Relaxed structures from a DFT study of Cd on Ga's site in free-standing monolayer GaSe

They can include metastable forms and reference structures, such as a clean host or a free molecule. Learned potentials proposed many of the starting structures, and made any amorphous part.

A slab (CdGa71Se72, charge +1), relaxed in HSE06:
144
Lattice="22.6561 0 0 -11.328 19.6207 0 0 0 21" pbc="T T F"
Se 7.556 2.186 8.033
Se 11.328 2.183 8.021
Se 15.101 2.186 8.033
Se 5.671 5.45 8.034
Se 9.443 5.452 8.021
Se 13.213 5.452 8.021
Se 16.986 5.45 8.033
Se -3.777 8.724 8.015
Se 0 8.712 8.034
Se 3.777 8.724 8.016
Se 7.555 8.719 8.022
Se 11.328 8.717 8.021
Se 15.102 8.719 8.021
Se -5.661 11.988 8.015
Se -1.888 11.99 8.023
Se 1.889 11.99 8.023
Se 5.662 11.987 8.016
Se 9.443 11.984 8.034
Se 13.213 11.984 8.033
Se -3.782 15.264 8.034
Se 0 15.261 8.023
Se 3.783 15.264 8.034
Se -1.884 18.529 8.015
Se 1.885 18.529 8.015
Se 3.789 2.187 8.069
Se 18.867 2.187 8.069
Se 0 2.314 8.076
Se -1.894 5.448 8.067
Se 1.895 5.448 8.067
Se 11.328 15.245 8.07
Se -7.557 15.256 8.067
Se 7.557 15.255 8.067
Se -9.324 18.464 8.076
Se -5.662 18.537 8.067
Se 5.663 18.537 8.067
Se 9.324 18.463 8.076
Ga 0 0 8.364
Ga 7.587 0.01 9.191
Ga 11.328 0.003 9.174
Ga 15.07 0.01 9.19
Ga 5.703 3.292 9.211
Ga 9.451 3.279 9.182
Ga 13.206 3.279 9.182
Ga 16.954 3.292 9.211
Ga 7.566 6.545 9.183
Ga 11.328 6.54 9.179
Ga 15.091 6.545 9.182
Ga 0 6.553 9.215
Ga 3.802 6.565 9.191
Ga 18.855 6.565 9.19
Ga -1.892 9.812 9.18
Ga 1.892 9.812 9.18
Ga 5.667 9.809 9.174
Ga 9.443 9.796 9.183
Ga 13.214 9.796 9.182
Ga 16.99 9.809 9.174
Ga 7.544 13.045 9.191
Ga 11.328 13.036 9.211
Ga 15.113 13.045 9.19
Ga -3.776 13.076 9.18
Ga 0 13.08 9.177
Ga 3.776 13.076 9.181
Ga -5.652 16.344 9.214
Ga 5.653 16.344 9.215
Ga -1.884 16.353 9.18
Ga 1.884 16.353 9.18
Ga 3.867 0.059 9.278
Ga 18.79 0.059 9.278
Ga 1.985 3.319 9.278
Ga 20.672 3.319 9.278
Ga 9.446 16.243 9.278
Ga 13.21 16.243 9.278
Ga 7.604 0.006 11.644
Ga 11.328 0.003 11.631
Ga 15.053 0.006 11.644
Ga 9.451 3.28 11.639
Ga 13.206 3.28 11.639
Ga 7.566 6.544 11.64
Ga 11.328 6.54 11.636
Ga 15.091 6.544 11.639
Ga 3.807 6.581 11.644
Ga 18.849 6.582 11.644
Ga -1.893 9.818 11.638
Ga 1.893 9.818 11.638
Ga 5.667 9.809 11.632
Ga 9.444 9.796 11.64
Ga 13.213 9.796 11.639
Ga 16.99 9.809 11.631
Ga 7.532 13.033 11.645
Ga 15.125 13.033 11.644
Ga -3.771 13.072 11.638
Ga 0 13.08 11.633
Ga 3.772 13.072 11.638
Ga -1.878 16.351 11.638
Ga 1.879 16.351 11.638
Ga 3.85 0.003 11.733
Ga 18.807 0.003 11.733
Ga 1.928 3.332 11.733
Ga 5.689 3.284 11.671
Ga 16.968 3.284 11.67
Ga 20.729 3.332 11.733
Ga 0 6.569 11.668
Ga 11.328 13.052 11.671
Ga -5.639 16.336 11.668
Ga 5.639 16.336 11.668
Ga 9.407 16.285 11.733
Ga 13.25 16.285 11.732
Cd 0 0 12.702
Se 7.573 2.183 12.804
Se 11.328 2.179 12.79
Se 15.084 2.183 12.804
Se -1.926 5.528 12.816
Se 1.926 5.527 12.816
Se 5.677 5.466 12.804
Se 9.447 5.453 12.797
Se 13.21 5.453 12.796
Se 16.979 5.466 12.804
Se -3.785 8.744 12.8
Se 0 8.746 12.801
Se 3.786 8.744 12.801
Se 7.552 8.72 12.791
Se 11.328 8.713 12.797
Se 15.105 8.72 12.79
Se -5.648 11.97 12.8
Se -1.884 11.992 12.791
Se 1.884 11.992 12.791
Se 5.648 11.97 12.801
Se 9.433 11.971 12.805
Se 13.224 11.971 12.804
Se -7.504 15.189 12.816
Se -3.754 15.248 12.801
Se 3.754 15.248 12.801
Se 7.504 15.189 12.816
Se 0 15.256 12.791
Se -5.578 18.524 12.816
Se -1.862 18.527 12.8
Se 1.863 18.527 12.8
Se 5.578 18.525 12.816
Se 3.802 2.195 12.852
Se 18.855 2.195 12.852
Se 11.328 15.231 12.852
Se 0 2.514 12.985
Se -9.151 18.364 12.985
Se 9.151 18.363 12.985

A slab (CdGa71Se72, charge +1), relaxed in HSE06:
144
Lattice="22.6561 0 0 -11.328 19.6207 0 0 0 21" pbc="T T F"
Se 7.556 2.186 8.032
Se 11.328 2.183 8.02
Se 15.1 2.186 8.032
Se 5.671 5.451 8.032
Se 9.443 5.452 8.019
Se 13.213 5.452 8.019
Se 16.985 5.451 8.032
Se -3.777 8.724 8.014
Se 0 8.712 8.032
Se 3.777 8.724 8.013
Se 7.555 8.719 8.02
Se 11.328 8.717 8.019
Se 15.101 8.719 8.02
Se -5.662 11.988 8.013
Se -1.889 11.99 8.02
Se 1.889 11.99 8.02
Se 5.662 11.988 8.014
Se 9.443 11.984 8.032
Se 13.213 11.984 8.032
Se -3.783 15.265 8.032
Se 0 15.261 8.02
Se 3.783 15.265 8.032
Se -1.884 18.53 8.013
Se 1.885 18.53 8.014
Se 3.789 2.188 8.069
Se 18.867 2.188 8.069
Se 0 2.314 8.079
Se -1.894 5.449 8.066
Se 1.894 5.449 8.066
Se 11.328 15.245 8.069
Se -7.556 15.256 8.066
Se 7.556 15.256 8.067
Se -9.324 18.464 8.08
Se -5.662 18.537 8.066
Se 5.662 18.537 8.067
Se 9.324 18.464 8.079
Ga 0 0 8.367
Ga 7.587 0.01 9.19
Ga 11.328 0.003 9.172
Ga 15.069 0.01 9.19
Ga 5.703 3.293 9.21
Ga 9.451 3.279 9.18
Ga 13.206 3.279 9.18
Ga 16.953 3.293 9.21
Ga 7.565 6.545 9.18
Ga 11.328 6.54 9.177
Ga 15.091 6.545 9.18
Ga 0 6.554 9.214
Ga 3.802 6.565 9.19
Ga 18.854 6.565 9.19
Ga -1.892 9.813 9.178
Ga 1.892 9.813 9.178
Ga 5.667 9.809 9.172
Ga 9.443 9.797 9.181
Ga 13.214 9.797 9.181
Ga 16.989 9.809 9.172
Ga 7.543 13.045 9.19
Ga 11.328 13.035 9.21
Ga 15.113 13.045 9.19
Ga -3.776 13.076 9.178
Ga 0 13.08 9.174
Ga 3.776 13.076 9.178
Ga -5.652 16.344 9.214
Ga 5.652 16.344 9.215
Ga -1.884 16.353 9.178
Ga 1.884 16.353 9.178
Ga 3.868 0.059 9.278
Ga 18.789 0.059 9.278
Ga 1.985 3.32 9.278
Ga 20.671 3.32 9.278
Ga 9.445 16.242 9.278
Ga 13.211 16.242 9.278
Ga 7.603 0.006 11.643
Ga 11.328 0.002 11.629
Ga 15.054 0.006 11.643
Ga 9.45 3.28 11.638
Ga 13.206 3.28 11.638
Ga 7.565 6.544 11.638
Ga 11.328 6.54 11.634
Ga 15.091 6.544 11.638
Ga 3.806 6.581 11.643
Ga 18.85 6.581 11.643
Ga -1.892 9.818 11.635
Ga 1.893 9.818 11.635
Ga 5.666 9.809 11.629
Ga 9.443 9.797 11.638
Ga 13.213 9.797 11.638
Ga 16.99 9.809 11.629
Ga 7.532 13.034 11.643
Ga 15.124 13.034 11.643
Ga -3.772 13.073 11.635
Ga 0 13.08 11.629
Ga 3.772 13.073 11.635
Ga -1.879 16.351 11.635
Ga 1.879 16.351 11.635
Ga 3.85 0.004 11.733
Ga 18.807 0.004 11.733
Ga 1.929 3.331 11.733
Ga 5.689 3.285 11.67
Ga 16.967 3.284 11.67
Ga 20.728 3.331 11.733
Ga 0 6.568 11.668
Ga 11.328 13.051 11.67
Ga -5.64 16.337 11.668
Ga 5.64 16.337 11.668
Ga 9.407 16.285 11.733
Ga 13.249 16.285 11.733
Cd 0 -0.001 12.719
Se 7.573 2.183 12.803
Se 11.328 2.179 12.789
Se 15.083 2.183 12.803
Se -1.926 5.527 12.817
Se 1.926 5.527 12.817
Se 5.677 5.467 12.803
Se 9.446 5.454 12.794
Se 13.21 5.454 12.794
Se 16.979 5.467 12.803
Se -3.785 8.744 12.798
Se 0 8.746 12.799
Se 3.785 8.744 12.798
Se 7.552 8.721 12.789
Se 11.328 8.713 12.794
Se 15.105 8.721 12.789
Se -5.648 11.97 12.798
Se -1.884 11.993 12.788
Se 1.884 11.993 12.788
Se 5.648 11.971 12.798
Se 9.432 11.971 12.803
Se 13.224 11.971 12.803
Se -7.504 15.189 12.817
Se -3.754 15.248 12.799
Se 3.754 15.248 12.8
Se 7.504 15.189 12.817
Se 0 15.256 12.788
Se -5.578 18.525 12.817
Se -1.863 18.527 12.798
Se 1.863 18.527 12.798
Se 5.578 18.525 12.817
Se 3.802 2.195 12.853
Se 18.854 2.195 12.853
Se 11.328 15.23 12.853
Se 0 2.515 12.985
Se -9.149 18.363 12.985
Se 9.149 18.363 12.987

A slab (CdGa71Se72, net moment 1 μB), relaxed in HSE06:
144
Lattice="22.6561 0 0 -11.328 19.6207 0 0 0 21" pbc="T T F"
Se 0 2.23 8.135
Se 3.774 2.178 8.114
Se 7.551 2.182 8.072
Se 11.328 2.182 8.065
Se 15.106 2.182 8.072
Se 18.883 2.178 8.114
Se 5.665 5.448 8.072
Se 16.992 5.448 8.072
Se -1.889 5.453 8.088
Se 1.89 5.453 8.088
Se 9.441 5.45 8.064
Se 13.216 5.45 8.064
Se -3.776 8.722 8.061
Se 0 8.717 8.073
Se 3.777 8.722 8.061
Se 7.554 8.719 8.064
Se 11.328 8.72 8.064
Se 15.103 8.719 8.064
Se -5.662 11.989 8.061
Se -1.888 11.991 8.064
Se 1.888 11.991 8.064
Se 5.663 11.989 8.061
Se 9.443 11.991 8.072
Se 13.214 11.991 8.072
Se -7.55 15.258 8.089
Se -3.779 15.262 8.074
Se 0 15.261 8.065
Se 3.779 15.262 8.074
Se 7.551 15.258 8.089
Se 11.328 15.264 8.114
Se -9.397 18.506 8.136
Se -5.66 18.531 8.089
Se -1.886 18.53 8.062
Se 1.887 18.53 8.062
Se 5.661 18.531 8.088
Se 9.397 18.506 8.136
Ga 0 0 9.099
Ga 7.566 0.003 9.227
Ga 11.328 0.001 9.215
Ga 15.091 0.003 9.227
Ga 5.676 3.276 9.242
Ga 9.442 3.272 9.22
Ga 13.215 3.272 9.22
Ga 16.981 3.277 9.241
Ga 0 6.545 9.242
Ga 7.555 6.541 9.22
Ga 11.328 6.54 9.218
Ga 15.102 6.541 9.22
Ga 3.785 6.551 9.226
Ga 18.871 6.551 9.226
Ga -5.665 9.81 9.215
Ga -1.89 9.811 9.219
Ga 1.891 9.811 9.219
Ga 5.665 9.81 9.214
Ga 9.441 9.808 9.22
Ga 13.215 9.808 9.22
Ga -3.776 13.078 9.22
Ga 0 13.081 9.217
Ga 3.777 13.078 9.219
Ga 7.548 13.067 9.226
Ga 11.328 13.068 9.242
Ga 15.109 13.067 9.227
Ga -5.659 16.348 9.243
Ga 5.66 16.348 9.243
Ga -1.886 16.352 9.22
Ga 1.886 16.352 9.22
Ga 3.82 0.012 9.289
Ga 18.837 0.011 9.289
Ga 1.92 3.302 9.289
Ga 20.737 3.302 9.289
Ga 9.429 16.307 9.29
Ga 13.228 16.307 9.29
Ga 7.581 0 11.682
Ga 11.328 0.001 11.671
Ga 15.076 0 11.682
Ga -1.893 3.321 11.744
Ga 1.894 3.321 11.743
Ga 5.669 3.273 11.698
Ga 9.442 3.273 11.677
Ga 13.214 3.273 11.677
Ga 16.987 3.273 11.698
Ga 7.556 6.54 11.676
Ga 11.328 6.54 11.674
Ga 15.101 6.541 11.676
Ga -3.79 6.565 11.681
Ga 0 6.557 11.7
Ga 3.791 6.565 11.681
Ga -5.664 9.81 11.67
Ga -1.891 9.816 11.676
Ga 1.891 9.816 11.675
Ga 5.665 9.81 11.67
Ga 9.442 9.807 11.676
Ga 13.215 9.807 11.676
Ga -7.537 13.056 11.682
Ga -3.773 13.075 11.676
Ga 0 13.08 11.673
Ga 3.773 13.075 11.676
Ga 7.538 13.056 11.682
Ga 11.328 13.075 11.698
Ga -9.398 16.321 11.744
Ga -5.649 16.342 11.701
Ga 5.65 16.342 11.701
Ga 9.399 16.321 11.744
Ga -1.882 16.351 11.676
Ga 1.882 16.351 11.676
Ga -7.505 19.6 11.744
Ga 7.506 19.6 11.744
Cd 0 0 11.884
Se 7.564 2.181 12.837
Se 11.328 2.18 12.826
Se 15.093 2.181 12.837
Se 5.671 5.46 12.837
Se 9.443 5.452 12.829
Se 13.214 5.452 12.829
Se 16.986 5.46 12.837
Se -3.783 8.738 12.833
Se 0 8.741 12.834
Se 3.783 8.738 12.833
Se 7.552 8.72 12.825
Se 11.328 8.717 12.829
Se 15.104 8.72 12.825
Se -5.652 11.976 12.833
Se -1.885 11.992 12.828
Se 1.885 11.992 12.828
Se 5.653 11.975 12.833
Se 9.435 11.98 12.837
Se 13.222 11.98 12.837
Se 3.758 15.25 12.835
Se -3.758 15.25 12.835
Se 0 15.257 12.829
Se -1.869 18.528 12.834
Se 1.87 18.528 12.834
Se 3.787 2.186 12.859
Se 18.869 2.186 12.858
Se 0 2.381 12.938
Se -1.914 5.514 12.857
Se 1.914 5.514 12.857
Se -7.51 15.206 12.858
Se 7.511 15.206 12.858
Se 11.328 15.248 12.859
Se -9.266 18.431 12.939
Se 9.266 18.43 12.939
Se -5.596 18.522 12.858
Se 5.597 18.522 12.858

A slab (CdGa71Se72, net moment 1 μB), relaxed in HSE06:
144
Lattice="22.6561 0 0 -11.328 19.6207 0 0 0 21" pbc="T T F"
Se 0 2.23 8.139
Se 3.773 2.179 8.116
Se 7.551 2.182 8.076
Se 11.328 2.182 8.068
Se 15.105 2.182 8.076
Se 18.883 2.179 8.116
Se 5.665 5.449 8.076
Se 16.991 5.449 8.076
Se -1.89 5.455 8.092
Se 1.89 5.456 8.092
Se 9.441 5.451 8.068
Se 13.216 5.451 8.068
Se -3.776 8.723 8.064
Se 0 8.718 8.078
Se 3.776 8.723 8.065
Se 7.554 8.72 8.068
Se 11.328 8.72 8.067
Se 15.103 8.72 8.068
Se -5.662 11.989 8.064
Se -1.888 11.991 8.069
Se 1.888 11.991 8.069
Se 5.662 11.989 8.064
Se 9.442 11.991 8.076
Se 13.214 11.991 8.076
Se -7.549 15.257 8.091
Se -3.778 15.262 8.078
Se 0 15.261 8.069
Se 3.778 15.262 8.078
Se 7.549 15.257 8.091
Se 11.328 15.264 8.116
Se -9.396 18.506 8.138
Se -5.658 18.531 8.091
Se -1.886 18.53 8.064
Se 1.886 18.53 8.064
Se 5.659 18.531 8.091
Se 9.397 18.506 8.138
Ga 0.001 0 9.103
Ga 7.567 0.003 9.23
Ga 11.328 0.001 9.219
Ga 15.089 0.003 9.23
Ga 5.675 3.277 9.244
Ga 9.442 3.273 9.224
Ga 13.214 3.273 9.224
Ga 16.982 3.277 9.244
Ga 0 6.546 9.247
Ga 7.555 6.541 9.224
Ga 11.328 6.541 9.221
Ga 15.101 6.541 9.224
Ga 3.786 6.552 9.23
Ga 18.87 6.552 9.23
Ga -5.665 9.81 9.218
Ga -1.89 9.812 9.224
Ga 1.891 9.812 9.224
Ga 5.665 9.81 9.219
Ga 9.441 9.808 9.224
Ga 13.215 9.808 9.224
Ga -3.776 13.078 9.224
Ga 0 13.081 9.221
Ga 3.776 13.078 9.224
Ga 7.547 13.067 9.23
Ga 11.328 13.069 9.244
Ga 15.109 13.066 9.23
Ga -5.659 16.348 9.246
Ga 5.659 16.348 9.247
Ga -1.886 16.353 9.224
Ga 1.886 16.353 9.224
Ga 3.821 0.011 9.289
Ga 18.836 0.011 9.29
Ga 1.92 3.304 9.29
Ga 20.737 3.304 9.29
Ga 9.427 16.307 9.289
Ga 13.229 16.307 9.289
Ga 7.581 0 11.685
Ga 11.328 0.001 11.674
Ga 15.075 0 11.686
Ga -1.894 3.323 11.745
Ga 1.894 3.323 11.745
Ga 5.668 3.273 11.701
Ga 9.442 3.274 11.68
Ga 13.214 3.274 11.68
Ga 16.988 3.273 11.701
Ga 7.556 6.541 11.68
Ga 11.328 6.541 11.677
Ga 15.1 6.541 11.68
Ga -3.79 6.566 11.686
Ga 0 6.556 11.705
Ga 3.791 6.566 11.686
Ga -5.664 9.811 11.674
Ga -1.891 9.816 11.68
Ga 1.891 9.816 11.68
Ga 5.664 9.811 11.674
Ga 9.442 9.808 11.68
Ga 13.214 9.808 11.68
Ga -7.537 13.056 11.685
Ga -3.773 13.076 11.68
Ga 0 13.081 11.677
Ga 3.773 13.076 11.68
Ga 7.537 13.056 11.685
Ga 11.328 13.076 11.7
Ga -9.398 16.32 11.744
Ga -5.651 16.343 11.704
Ga 5.651 16.343 11.705
Ga 9.398 16.32 11.744
Ga -1.882 16.351 11.68
Ga 1.882 16.351 11.68
Ga -7.504 19.6 11.744
Ga 7.504 19.6 11.745
Cd 0 0.001 11.875
Se 7.563 2.181 12.84
Se 11.328 2.18 12.829
Se 15.093 2.181 12.84
Se 5.67 5.46 12.84
Se 9.443 5.453 12.833
Se 13.213 5.453 12.833
Se 16.986 5.46 12.84
Se -3.783 8.738 12.838
Se 0 8.741 12.838
Se 3.783 8.738 12.838
Se 7.552 8.721 12.829
Se 11.328 8.717 12.833
Se 15.104 8.721 12.829
Se -5.652 11.976 12.838
Se -1.885 11.993 12.832
Se 1.885 11.993 12.832
Se 5.653 11.976 12.838
Se 9.435 11.981 12.84
Se 13.221 11.981 12.84
Se -3.758 15.251 12.838
Se 0 15.258 12.832
Se 3.758 15.251 12.838
Se -1.869 18.529 12.838
Se 1.869 18.529 12.838
Se 3.786 2.186 12.861
Se 18.87 2.186 12.861
Se 0 2.38 12.936
Se -1.914 5.514 12.862
Se 1.915 5.514 12.862
Se -7.511 15.207 12.861
Se 7.511 15.207 12.861
Se 11.328 15.25 12.86
Se -9.268 18.432 12.935
Se 9.268 18.432 12.935
Se -5.596 18.523 12.861
Se 5.597 18.523 12.861

A slab (CdGa71Se72, charge -1), relaxed in HSE06:
144
Lattice="22.6561 0 0 -11.328 19.6207 0 0 0 21" pbc="T T F"
Se 0 2.2 7.989
Se 7.543 2.18 8.039
Se 11.328 2.18 8.034
Se 15.114 2.18 8.039
Se 5.66 5.441 8.039
Se 9.439 5.449 8.033
Se 13.218 5.449 8.033
Se 16.997 5.441 8.039
Se -3.774 8.719 8.029
Se 0 8.716 8.038
Se 3.775 8.719 8.029
Se 7.553 8.72 8.034
Se 11.328 8.722 8.032
Se 15.104 8.72 8.034
Se -5.664 11.992 8.029
Se -1.888 11.99 8.033
Se 1.889 11.99 8.033
Se 5.664 11.992 8.028
Se 9.445 11.998 8.039
Se 13.211 11.998 8.039
Se -3.779 15.262 8.038
Se 0 15.261 8.033
Se 3.779 15.262 8.037
Se -9.422 18.52 7.986
Se -1.889 18.53 8.029
Se 1.89 18.53 8.029
Se 9.423 18.52 7.987
Se 3.754 2.167 8.101
Se 18.903 2.167 8.102
Se -1.887 5.439 8.069
Se 1.887 5.439 8.069
Se -7.561 15.266 8.069
Se 7.561 15.267 8.069
Se 11.328 15.286 8.101
Se -5.674 18.535 8.069
Se 5.674 18.535 8.069
Ga 0.001 -0.001 9.211
Ga 7.552 -0.001 9.193
Ga 15.105 -0.001 9.193
Ga -1.837 3.247 9.239
Ga 1.838 3.247 9.239
Ga 5.652 3.263 9.208
Ga 9.433 3.266 9.185
Ga 13.223 3.266 9.185
Ga 17.005 3.263 9.209
Ga -3.775 6.54 9.193
Ga 0 6.537 9.207
Ga 3.776 6.54 9.193
Ga 7.546 6.536 9.185
Ga 11.328 6.54 9.182
Ga 15.111 6.536 9.185
Ga -5.66 9.812 9.18
Ga -1.888 9.807 9.185
Ga 1.888 9.807 9.185
Ga 5.661 9.812 9.18
Ga 9.441 9.818 9.185
Ga 13.216 9.818 9.185
Ga -7.552 13.081 9.193
Ga -3.778 13.082 9.185
Ga 0 13.08 9.183
Ga 3.779 13.082 9.185
Ga 7.552 13.081 9.193
Ga 11.328 13.094 9.208
Ga -9.435 16.406 9.238
Ga -5.666 16.352 9.207
Ga -1.89 16.352 9.185
Ga 1.891 16.352 9.185
Ga 5.667 16.352 9.207
Ga 9.435 16.406 9.238
Ga -7.598 19.588 9.238
Ga 0 19.616 9.18
Ga 7.598 19.588 9.238
Ga 9.434 3.268 11.641
Ga 13.222 3.267 11.641
Ga 7.547 6.536 11.641
Ga 11.328 6.54 11.637
Ga 15.109 6.536 11.641
Ga -3.78 6.554 11.645
Ga 3.781 6.554 11.645
Ga -5.66 9.812 11.636
Ga -1.888 9.811 11.642
Ga 1.889 9.811 11.642
Ga 5.661 9.812 11.636
Ga 9.441 9.816 11.641
Ga 13.215 9.816 11.641
Ga -7.542 13.069 11.645
Ga -3.775 13.079 11.642
Ga 0 13.08 11.638
Ga 3.776 13.079 11.641
Ga 7.543 13.069 11.645
Ga -1.886 16.35 11.642
Ga 1.887 16.35 11.642
Ga -3.761 19.618 11.645
Ga 0 19.616 11.636
Ga 3.762 19.618 11.645
Ga -1.826 3.268 11.709
Ga 1.826 3.268 11.709
Ga 5.649 3.261 11.661
Ga 17.007 3.261 11.661
Ga 0 6.547 11.663
Ga 11.328 13.097 11.661
Ga -5.658 16.347 11.663
Ga 5.658 16.347 11.663
Ga -9.411 16.405 11.708
Ga 9.411 16.405 11.708
Ga -7.585 19.568 11.708
Ga 7.585 19.568 11.708
Cd 0 0 11.767
Se 3.769 2.176 12.801
Se 7.557 2.179 12.801
Se 11.328 2.179 12.786
Se 15.099 2.179 12.801
Se 18.888 2.175 12.802
Se -1.909 5.493 12.805
Se 1.91 5.493 12.805
Se 5.666 5.455 12.801
Se 9.442 5.451 12.79
Se 13.215 5.451 12.79
Se 16.99 5.455 12.801
Se -3.781 8.734 12.797
Se 0 8.738 12.8
Se 3.781 8.734 12.797
Se 7.552 8.721 12.786
Se 11.328 8.718 12.79
Se 15.105 8.721 12.786
Se -5.654 11.979 12.797
Se -1.885 11.992 12.791
Se 1.886 11.992 12.791
Se 5.655 11.979 12.797
Se 9.437 11.986 12.801
Se 13.219 11.986 12.801
Se -7.525 15.22 12.804
Se 7.526 15.22 12.804
Se -3.76 15.251 12.8
Se 0 15.257 12.791
Se 3.761 15.251 12.8
Se 11.328 15.269 12.801
Se -5.616 18.528 12.804
Se -1.873 18.528 12.797
Se 1.874 18.528 12.797
Se 5.616 18.528 12.804
Se 0 2.362 13.014
Se -9.283 18.44 13.012
Se 9.283 18.439 13.013

A slab (CdGa71Se72, charge +1), relaxed in r2SCAN+rVV10:
144
Lattice="22.5035 0 0 -11.2517 19.4886 0 0 0 21" pbc="T T F"
Se 9.379 5.415 8.048
Se 13.124 5.415 8.048
Se -3.751 8.667 8.043
Se 3.751 8.667 8.042
Se 7.503 8.661 8.05
Se 11.252 8.659 8.048
Se 15 8.661 8.049
Se -5.622 11.908 8.042
Se 5.623 11.907 8.042
Se -1.871 18.405 8.043
Se 1.871 18.404 8.043
Se 3.765 2.174 8.086
Se 7.505 2.171 8.062
Se 11.251 2.168 8.05
Se 14.998 2.17 8.061
Se 18.739 2.174 8.087
Se 0 2.297 8.143
Se -1.881 5.418 8.09
Se 1.882 5.417 8.087
Se 5.632 5.415 8.061
Se 16.872 5.416 8.061
Se 0.001 8.656 8.062
Se -1.875 11.91 8.051
Se 1.876 11.91 8.052
Se 9.379 11.904 8.061
Se 13.124 11.905 8.061
Se 11.251 15.141 8.088
Se -7.502 15.152 8.088
Se -3.757 15.162 8.063
Se 0 15.159 8.052
Se 3.757 15.161 8.062
Se 7.502 15.151 8.089
Se -9.265 18.342 8.15
Se 9.263 18.34 8.144
Se -5.62 18.409 8.088
Se 5.619 18.409 8.089
Ga -0.002 0.001 8.499
Ga 7.535 0.008 9.225
Ga 11.252 0.003 9.209
Ga 14.968 0.008 9.225
Ga 5.661 3.27 9.243
Ga 9.387 3.258 9.217
Ga 13.116 3.258 9.217
Ga 16.841 3.27 9.241
Ga 0.001 6.511 9.249
Ga 3.775 6.523 9.224
Ga 7.514 6.501 9.217
Ga 11.252 6.497 9.213
Ga 14.989 6.501 9.216
Ga 18.729 6.523 9.225
Ga -1.878 9.747 9.215
Ga 1.879 9.747 9.215
Ga 5.628 9.744 9.208
Ga 9.379 9.732 9.216
Ga 13.124 9.732 9.216
Ga 16.876 9.744 9.208
Ga -3.75 12.988 9.215
Ga 0 12.993 9.213
Ga 3.751 12.988 9.215
Ga 7.491 12.959 9.224
Ga 11.251 12.95 9.243
Ga 15.012 12.959 9.224
Ga -5.615 16.234 9.249
Ga -1.871 16.243 9.216
Ga 1.872 16.243 9.216
Ga 5.614 16.233 9.25
Ga 3.854 0.064 9.31
Ga 18.65 0.063 9.31
Ga 1.982 3.306 9.31
Ga 20.523 3.307 9.31
Ga 9.38 16.12 9.313
Ga 13.123 16.119 9.312
Ga 11.253 0.002 11.641
Ga 9.386 3.258 11.65
Ga 13.118 3.258 11.649
Ga 7.514 6.5 11.649
Ga 11.252 6.497 11.646
Ga 14.989 6.5 11.649
Ga -5.627 9.743 11.64
Ga 5.628 9.744 11.641
Ga 9.38 9.732 11.649
Ga 13.123 9.732 11.648
Ga -1.879 9.752 11.648
Ga 1.88 9.752 11.648
Ga -3.746 12.985 11.648
Ga 0 12.993 11.644
Ga 3.747 12.985 11.648
Ga -1.866 16.241 11.648
Ga 1.867 16.241 11.649
Ga 3.837 0.009 11.735
Ga 7.552 0.005 11.655
Ga 14.953 0.004 11.655
Ga 18.669 0.008 11.735
Ga 1.924 3.319 11.736
Ga 5.647 3.261 11.68
Ga 16.856 3.262 11.677
Ga 20.579 3.319 11.736
Ga 0.001 6.524 11.679
Ga 3.78 6.539 11.654
Ga 18.724 6.539 11.655
Ga 7.48 12.947 11.654
Ga 15.024 12.946 11.654
Ga 11.251 12.968 11.68
Ga -5.604 16.228 11.679
Ga 5.604 16.227 11.68
Ga 9.341 16.164 11.739
Ga 13.162 16.161 11.737
Cd 0.002 0.003 12.496
Se 7.52 2.168 12.819
Se 11.252 2.165 12.807
Se 14.984 2.169 12.819
Se 5.638 5.43 12.82
Se 9.382 5.418 12.813
Se 13.121 5.418 12.813
Se 16.866 5.429 12.819
Se -1.913 5.494 12.838
Se 1.914 5.494 12.837
Se -3.76 8.686 12.818
Se 0 8.687 12.819
Se 3.761 8.686 12.818
Se 7.501 8.663 12.807
Se 11.252 8.656 12.813
Se 15.003 8.662 12.806
Se -5.61 11.889 12.817
Se -1.872 11.912 12.808
Se 1.872 11.912 12.808
Se 5.61 11.89 12.818
Se 9.369 11.892 12.82
Se 13.135 11.892 12.819
Se -7.451 15.084 12.839
Se -3.73 15.146 12.817
Se 3.729 15.145 12.819
Se 7.452 15.085 12.84
Se 0 15.154 12.808
Se -5.538 18.4 12.838
Se -1.849 18.403 12.818
Se 1.851 18.403 12.818
Se 5.54 18.399 12.838
Se 3.775 2.181 12.874
Se 18.727 2.18 12.87
Se 11.251 15.129 12.876
Se 0 2.482 12.958
Se -9.105 18.249 12.952
Se 9.106 18.251 12.956
